Relaxed structures: Fm-3m Ca(100) on Fm-3m Cu(100)

2 cells of Ca(100) on 5 of Cu(100), with [010] along [01-3]; the film is strained by +1.6% and +1.6% in the plane and −2.5% along its normal. The learned potential PET-MAD placed the film on the substrate, for up to three pairs of terminations. DFT then relaxed up to 6 Å on each side of the interface, with the rest of the substrate held and the rest of the film rigid, and the same atoms of each slab alone.

The interface (Ca10Cu35), relaxed in r2SCAN+rVV10:
45
Lattice="2.5239 5.0479 0 -5.0479 2.5239 0 0 0 38.4" pbc="T T F"
Cu -2.524 2.523 7.32
Cu 0 2.523 7.32
Cu -2.524 5.047 7.32
Cu 0 5.047 7.32
Cu -2.524 7.57 7.32
Cu -1.263 1.261 9.038
Cu -3.787 3.784 9.038
Cu -1.263 3.784 9.038
Cu 1.261 3.784 9.038
Cu -1.263 6.308 9.038
Cu 0.001 0.001 10.816
Cu -2.523 2.525 10.816
Cu 0.001 2.525 10.816
Cu -2.523 5.049 10.816
Cu 0.001 5.049 10.816
Cu -1.262 1.262 12.57
Cu -3.786 3.786 12.57
Cu -1.262 3.786 12.57
Cu 1.262 3.786 12.57
Cu -1.262 6.31 12.57
Cu -2.527 2.518 14.358
Cu -0.002 2.524 14.369
Cu -2.522 5.046 14.358
Cu -0.001 5.05 14.358
Cu -2.52 7.568 14.356
Cu -1.288 1.254 16.14
Cu -3.782 3.743 16.127
Cu -1.283 3.806 16.13
Cu 1.293 3.803 16.112
Cu -1.25 6.305 16.189
Cu 0.001 2.542 17.724
Cu -2.573 5.019 17.891
Cu 0.036 5.014 17.94
Cu 0.002 0.007 17.954
Cu -2.505 2.526 18.017
Ca -0.131 2.057 20.306
Ca -1.374 5.937 20.294
Ca -2.643 3.355 23.132
Ca 1.136 4.611 23.135
Ca -0.123 2.086 25.812
Ca -1.385 5.872 25.812
Ca -2.647 3.343 28.501
Ca 1.138 4.605 28.501
Ca -0.121 2.075 31.119
Ca -1.383 5.861 31.119

The strained slab of Fm-3m Ca(100) alone (Ca10), relaxed in r2SCAN+rVV10:
10
Lattice="2.5239 5.0479 0 -5.0479 2.5239 0 0 0 24" pbc="T T F"
Ca -0.122 2.04 6.695
Ca -1.384 5.826 6.695
Ca -2.649 3.308 9.312
Ca 1.137 4.57 9.312
Ca -0.124 2.051 11.999
Ca -1.386 5.837 11.999
Ca -2.649 3.308 14.687
Ca 1.137 4.57 14.687
Ca -0.123 2.04 17.305
Ca -1.385 5.826 17.305
